Relaxed structures from a DFT study of Mg on Ga's site at the prismatic stacking fault on (11-20) in GaN (P63mc)

They can include metastable forms and reference structures, such as a clean host or a free molecule. Learned potentials proposed many of the starting structures, and made any amorphous part.

A guest at one site (Ga119MgN120, charge -1), relaxed in r2SCAN:
240
Lattice="10.3685 0 0 0 11.0286 0 -2.5921 0 24.0629" pbc="T T T"
Mg 0.019 0.921 0.732
N 3.224 0.921 0.732
Ga 5.182 0.919 0.732
N 8.341 0.92 0.731
N 0.637 4.594 0.731
Ga 2.589 4.596 0.732
N 5.828 4.596 0.732
Ga 7.785 4.593 0.731
Ga 0.005 6.43 0.732
N 3.231 6.437 0.732
Ga 5.184 6.432 0.732
N 8.417 6.435 0.731
N 0.668 10.021 0.732
Ga 2.58 10.1 0.732
N 5.81 10.1 0.732
Ga 7.775 10.128 0.731
Ga 2.579 1.845 2.332
N 5.81 1.843 2.333
Ga 7.774 1.831 2.308
Ga 0.009 3.667 2.335
N 3.238 3.688 2.326
Ga 5.184 3.677 2.322
N 8.415 3.68 2.328
N 0.637 7.335 2.337
N 5.825 7.349 2.326
Ga 2.587 7.355 2.324
Ga 7.78 7.356 2.321
Ga 0.009 9.185 2.308
N 3.238 9.187 2.334
Ga 5.184 9.189 2.322
N 8.415 9.188 2.325
N 0.668 1.883 2.405
Ga 0.007 0.932 3.912
N 3.237 0.917 3.927
Ga 5.183 0.918 3.914
N 8.414 0.923 3.921
N 0.636 4.609 3.935
Ga 2.586 4.598 3.911
N 5.823 4.596 3.921
Ga 7.778 4.595 3.911
Ga -0.003 6.433 3.921
N 3.231 6.436 3.921
Ga 5.183 6.432 3.913
N 8.411 6.436 3.921
N 0.636 10.108 3.921
Ga 2.588 10.113 3.911
N 5.827 10.108 3.918
Ga 7.783 10.114 3.908
N 0.635 1.834 5.538
Ga 2.585 1.838 5.505
N 5.822 1.836 5.515
Ga 7.777 1.84 5.502
Ga 0.001 3.67 5.507
N 3.228 3.679 5.512
Ga 5.181 3.672 5.503
N 8.414 3.679 5.513
N 0.636 7.355 5.519
Ga 2.589 7.357 5.505
N 5.82 7.351 5.512
Ga 7.774 7.358 5.504
Ga -0.002 9.194 5.503
N 3.228 9.194 5.514
Ga 5.182 9.19 5.502
N 8.412 9.195 5.513
Ga -0.008 0.907 7.102
N 3.227 0.927 7.106
Ga 5.177 0.909 7.092
N 8.409 0.927 7.106
N 0.634 4.589 7.108
Ga 2.584 4.606 7.09
N 5.818 4.588 7.102
Ga 7.77 4.606 7.09
Ga -0.007 6.423 7.093
N 3.226 6.441 7.103
Ga 5.177 6.422 7.091
N 8.41 6.442 7.103
N 0.634 10.102 7.108
Ga 2.585 10.122 7.092
N 5.818 10.102 7.103
Ga 7.769 10.122 7.091
N 0.643 1.834 8.694
N 5.827 1.834 8.685
Ga 2.587 1.856 8.695
Ga 7.771 1.857 8.694
Ga -0.004 3.658 8.696
N 3.235 3.681 8.684
Ga 5.18 3.658 8.693
N 8.419 3.681 8.684
N 0.643 7.348 8.687
N 5.827 7.348 8.683
Ga 2.587 7.371 8.694
Ga 7.772 7.371 8.693
Ga -0.004 9.172 8.695
N 3.235 9.195 8.685
Ga 5.179 9.173 8.693
N 8.419 9.195 8.684
Ga 0 0.933 10.248
Ga 5.185 0.933 10.243
N 5.835 4.539 10.25
Ga 2.593 4.581 10.243
Ga 7.777 4.581 10.243
Ga 0.001 6.448 10.245
Ga 5.185 6.448 10.243
Ga 2.593 10.095 10.244
N 5.835 10.053 10.25
Ga 7.777 10.095 10.243
N 3.243 0.976 10.252
N 8.426 0.976 10.251
N 0.651 4.539 10.252
N 3.243 6.49 10.251
N 8.427 6.49 10.25
N 0.65 10.052 10.252
Ga 2.593 0.933 12.098
Ga 7.776 0.933 12.096
N 0.651 0.974 12.097
N 5.834 0.975 12.094
N 3.242 4.539 12.094
N 8.427 4.539 12.093
Ga 0 4.581 12.098
Ga 5.184 4.581 12.097
Ga 2.592 6.448 12.098
Ga 7.777 6.448 12.097
N 0.65 6.49 12.095
N 5.834 6.49 12.094
Ga 0 10.094 12.099
N 3.242 10.052 12.095
Ga 5.184 10.095 12.097
N 8.426 10.052 12.094
Ga -0.006 1.856 13.648
Ga 5.178 1.856 13.646
Ga 2.586 3.658 13.647
Ga 7.77 3.658 13.646
Ga -0.006 7.37 13.648
Ga 5.178 7.371 13.647
Ga 2.586 9.172 13.648
Ga 7.77 9.172 13.646
N 3.234 1.833 13.66
N 8.418 1.833 13.657
N 0.642 3.681 13.661
N 5.826 3.681 13.66
N 3.234 7.347 13.661
N 8.418 7.347 13.659
N 0.642 9.194 13.661
N 5.826 9.195 13.66
N 0.631 0.927 15.241
Ga 2.582 0.908 15.249
N 5.815 0.927 15.24
Ga 7.766 0.907 15.245
Ga -0.01 4.606 15.25
N 3.223 4.587 15.242
Ga 5.174 4.606 15.249
N 8.408 4.587 15.239
N 0.631 6.441 15.242
Ga 2.582 6.422 15.25
N 5.815 6.441 15.241
Ga 7.767 6.422 15.248
Ga -0.01 10.121 15.25
N 3.223 10.101 15.242
Ga 5.174 10.121 15.249
N 8.407 10.101 15.239
Ga -0.006 1.841 16.837
N 3.224 1.836 16.83
Ga 5.178 1.841 16.836
N 8.409 1.836 16.821
N 0.633 3.679 16.831
Ga 2.586 3.674 16.838
N 5.817 3.679 16.831
Ga 7.771 3.673 16.835
N 3.224 7.349 16.832
N 8.409 7.349 16.828
Ga -0.006 7.355 16.838
Ga 5.178 7.355 16.837
N 0.633 9.193 16.831
Ga 2.586 9.188 16.838
N 5.816 9.193 16.83
Ga 7.77 9.187 16.836
N 0.635 0.92 18.421
Ga 2.588 0.919 18.43
N 5.817 0.92 18.42
Ga 7.771 0.918 18.42
N -1.958 4.596 18.419
Ga -0.006 4.596 18.431
N 3.226 4.594 18.424
Ga 5.18 4.596 18.431
N 0.634 6.434 18.424
Ga 2.587 6.432 18.431
N 5.818 6.435 18.423
Ga 7.772 6.433 18.428
N -1.958 10.108 18.419
Ga -0.005 10.112 18.43
N 3.226 10.108 18.424
Ga 5.18 10.111 18.43
N -1.957 1.836 19.989
Ga -0.007 1.836 20.022
N 3.23 1.838 20.012
Ga 5.184 1.837 20.024
N 0.636 3.676 20.015
Ga 2.589 3.674 20.023
N 5.821 3.677 20.014
Ga 7.777 3.673 20.019
N -1.957 7.358 20.008
Ga -0.004 7.355 20.022
N 3.228 7.353 20.015
Ga 5.181 7.355 20.022
N 0.636 9.191 20.013
Ga 2.589 9.193 20.025
N 5.82 9.192 20.014
Ga 7.774 9.196 20.023
N 0.645 0.915 21.599
Ga 2.591 0.919 21.612
N 5.822 0.921 21.605
Ga 7.784 0.933 21.614
N -1.956 4.61 21.591
Ga -0.006 4.596 21.615
N 3.231 4.597 21.605
Ga 5.185 4.594 21.615
N 0.639 6.435 21.605
Ga 2.591 6.433 21.613
N 5.819 6.435 21.605
Ga 7.773 6.434 21.605
N -1.956 10.109 21.605
Ga -0.005 10.112 21.615
N 3.235 10.109 21.608
Ga 5.19 10.113 21.618
N -1.924 1.883 23.122
Ga -0.013 1.845 23.195
N 3.218 1.843 23.193
Ga 5.182 1.831 23.218
N 0.646 3.688 23.201
Ga 2.592 3.677 23.204
N 5.823 3.679 23.198
Ga 7.785 3.667 23.191
N -1.955 7.335 23.189
N 3.233 7.349 23.2
Ga -0.005 7.355 23.202
Ga 5.187 7.356 23.205
N 0.646 9.187 23.193
Ga 2.592 9.189 23.204
N 5.823 9.188 23.201
Ga 7.785 9.186 23.218

A guest at one site (Ga119MgN120, charge -1), relaxed in r2SCAN:
240
Lattice="10.3685 0 0 0 11.0286 0 -2.5921 0 24.0629" pbc="T T T"
Ga 0 0.918 0.731
N 3.231 0.917 0.734
Ga 5.193 0.914 0.717
N 8.423 0.915 0.742
N 0.626 4.6 0.741
Ga 2.591 4.588 0.716
Ga 7.764 4.602 0.74
Ga 0 6.434 0.731
N 3.231 6.437 0.736
Ga 5.194 6.424 0.743
N 8.422 6.445 0.734
N 0.641 10.106 0.734
Ga 2.596 10.113 0.73
N 5.822 10.092 0.745
Ga 7.772 10.112 0.733
N 5.853 4.64 0.813
N 0.643 1.837 2.327
Ga 2.599 1.842 2.317
N 5.821 1.837 2.329
Ga 7.772 1.841 2.32
Ga -0.001 3.676 2.322
N 3.23 3.679 2.33
Ga 5.192 3.69 2.321
N 8.422 3.673 2.336
N 0.64 7.354 2.33
Ga 2.594 7.351 2.319
N 5.821 7.367 2.344
Ga 7.771 7.354 2.32
Ga -0.001 9.19 2.321
N 3.227 9.192 2.33
Ga 5.182 9.191 2.33
N 8.416 9.192 2.33
Ga -0.002 0.92 3.91
N 3.228 0.921 3.921
Ga 5.183 0.924 3.911
N 8.413 0.921 3.921
N 0.638 4.595 3.923
Ga 2.592 4.595 3.91
N 5.82 4.593 3.945
Ga 7.77 4.594 3.913
Ga -0.003 6.431 3.911
N 3.23 6.435 3.921
Ga 5.185 6.429 3.915
N 8.412 6.434 3.919
N 0.636 10.11 3.92
Ga 2.589 10.113 3.912
N 5.82 10.114 3.926
Ga 7.773 10.113 3.913
N 0.634 1.835 5.512
Ga 2.588 1.842 5.504
N 5.819 1.835 5.517
Ga 7.772 1.842 5.505
Ga -0.004 3.674 5.505
N 3.225 3.679 5.516
Ga 5.179 3.673 5.515
N 8.412 3.679 5.516
N 0.634 7.35 5.512
Ga 2.589 7.355 5.504
N 5.819 7.351 5.517
Ga 7.772 7.355 5.504
Ga -0.004 9.188 5.504
N 3.226 9.194 5.512
Ga 5.181 9.189 5.507
N 8.411 9.193 5.512
Ga -0.009 0.908 7.092
N 3.225 0.927 7.103
Ga 5.176 0.907 7.094
N 8.409 0.927 7.103
N 0.632 4.588 7.104
Ga 2.583 4.607 7.093
N 5.817 4.588 7.112
Ga 7.768 4.607 7.094
Ga -0.009 6.422 7.092
N 3.225 6.442 7.102
Ga 5.176 6.422 7.095
N 8.409 6.442 7.103
N 0.633 10.102 7.102
Ga 2.584 10.121 7.092
N 5.817 10.101 7.105
Ga 7.768 10.121 7.092
N 0.642 1.833 8.683
N 5.827 1.833 8.686
Ga 2.587 1.856 8.694
Ga 7.771 1.856 8.695
Ga -0.005 3.658 8.695
N 3.234 3.681 8.684
Ga 5.179 3.657 8.699
N 8.419 3.681 8.685
N 0.642 7.348 8.683
N 5.827 7.348 8.686
Ga 2.587 7.371 8.694
Ga 7.771 7.371 8.695
Ga -0.005 9.172 8.694
N 3.235 9.195 8.683
Ga 5.179 9.172 8.696
N 8.419 9.195 8.684
Ga 0.001 0.933 10.244
Ga 5.185 0.933 10.245
N 3.243 0.975 10.249
N 0.65 4.539 10.249
Ga 2.592 4.581 10.243
Ga 7.777 4.581 10.245
Ga 0.001 6.448 10.244
Ga 5.185 6.448 10.246
N 3.243 6.491 10.249
N 8.427 6.49 10.25
N 0.65 10.053 10.249
Ga 2.593 10.095 10.244
Ga 7.777 10.095 10.245
N 8.427 0.975 10.25
N 5.835 4.538 10.253
N 5.835 10.052 10.251
Ga 2.593 0.933 12.098
Ga 7.777 0.933 12.099
N 0.65 0.975 12.093
N 5.835 0.975 12.094
N 3.243 4.538 12.09
N 8.427 4.539 12.094
Ga 0 4.581 12.098
Ga 5.185 4.581 12.1
Ga 2.593 6.448 12.097
Ga 7.777 6.448 12.099
N 0.651 6.49 12.093
N 5.835 6.49 12.095
Ga 0.001 10.095 12.098
N 3.243 10.052 12.092
Ga 5.185 10.095 12.099
N 8.427 10.053 12.094
Ga -0.005 1.856 13.648
Ga 5.179 1.856 13.648
Ga 2.587 3.657 13.644
Ga 7.771 3.658 13.648
Ga -0.005 7.371 13.648
Ga 5.179 7.371 13.649
Ga 2.587 9.172 13.647
Ga 7.771 9.172 13.649
N 3.234 1.833 13.658
N 8.419 1.833 13.66
N 0.642 3.681 13.658
N 5.827 3.68 13.659
N 3.235 7.348 13.657
N 8.419 7.348 13.66
N 0.642 9.195 13.659
N 5.827 9.195 13.66
N 0.632 0.927 15.24
Ga 2.584 0.907 15.249
N 5.817 0.927 15.24
Ga -0.009 4.607 15.249
N 3.225 4.588 15.231
Ga 5.175 4.606 15.25
N 8.409 4.588 15.24
N 0.633 6.442 15.24
Ga 2.584 6.422 15.248
N 5.817 6.441 15.241
N 3.225 10.101 15.238
N 8.409 10.102 15.241
Ga 7.768 0.908 15.251
Ga 7.768 6.422 15.251
Ga -0.008 10.121 15.251
Ga 5.176 10.121 15.251
Ga -0.004 1.842 16.838
N 3.227 1.835 16.826
Ga 5.18 1.842 16.838
N 8.411 1.835 16.831
N 0.633 3.679 16.827
Ga 2.587 3.673 16.828
N 5.82 3.679 16.828
Ga 7.773 3.674 16.838
N 8.411 7.35 16.831
Ga -0.003 7.355 16.839
N 3.226 7.351 16.826
Ga 5.179 7.354 16.84
N 0.634 9.194 16.831
Ga 2.589 9.189 16.837
N 5.819 9.193 16.831
Ga 7.772 9.188 16.839
N 0.636 0.921 18.422
Ga 2.591 0.924 18.432
N 5.821 0.921 18.422
Ga 7.774 0.92 18.433
N -1.954 4.595 18.421
Ga 0 4.595 18.433
N 3.228 4.592 18.398
Ga 5.178 4.594 18.431
N 0.637 6.435 18.422
Ga 2.593 6.429 18.428
N 5.82 6.434 18.424
Ga 7.773 6.431 18.432
N -1.956 10.11 18.424
Ga -0.003 10.113 18.431
N 3.228 10.114 18.417
Ga 5.181 10.113 18.431
N -1.949 1.837 20.016
Ga 0.007 1.842 20.026
N 3.229 1.837 20.014
Ga 5.18 1.841 20.024
N 0.638 3.679 20.013
Ga 2.6 3.69 20.022
N 5.83 3.673 20.007
Ga 7.775 3.676 20.021
N -1.953 7.354 20.013
Ga 0.002 7.351 20.023
N 3.229 7.367 19.999
Ga 5.179 7.354 20.023
N 0.635 9.192 20.013
Ga 2.589 9.191 20.013
N 5.824 9.192 20.014
Ga 7.776 9.19 20.022
N 3.261 4.64 21.53
N 0.639 0.917 21.609
Ga 2.601 0.914 21.626
N 5.83 0.915 21.601
Ga 7.776 0.918 21.612
N -1.966 4.6 21.602
Ga -0.002 4.588 21.627
Ga 5.172 4.602 21.603
N 0.639 6.437 21.606
Ga 2.602 6.424 21.6
N 5.83 6.445 21.609
Ga 7.776 6.434 21.612
N -1.951 10.106 21.609
Ga 0.004 10.113 21.613
N 3.23 10.092 21.598
Ga 5.18 10.112 21.611
N 3.261 1.75 23.203
N -1.966 1.829 23.203
Ga 5.172 1.829 23.203
Ga -0.001 1.856 23.203
N 0.565 3.677 23.203
Mg 2.612 3.678 23.203
N 5.817 3.678 23.203
Ga 7.775 3.676 23.203
Ga 0.009 7.35 23.203
N -1.948 7.354 23.203
N 3.23 7.351 23.203
Ga 5.181 7.353 23.203
N 0.642 9.192 23.203
Ga 2.598 9.187 23.203
N 5.823 9.194 23.203
Ga 7.777 9.189 23.203
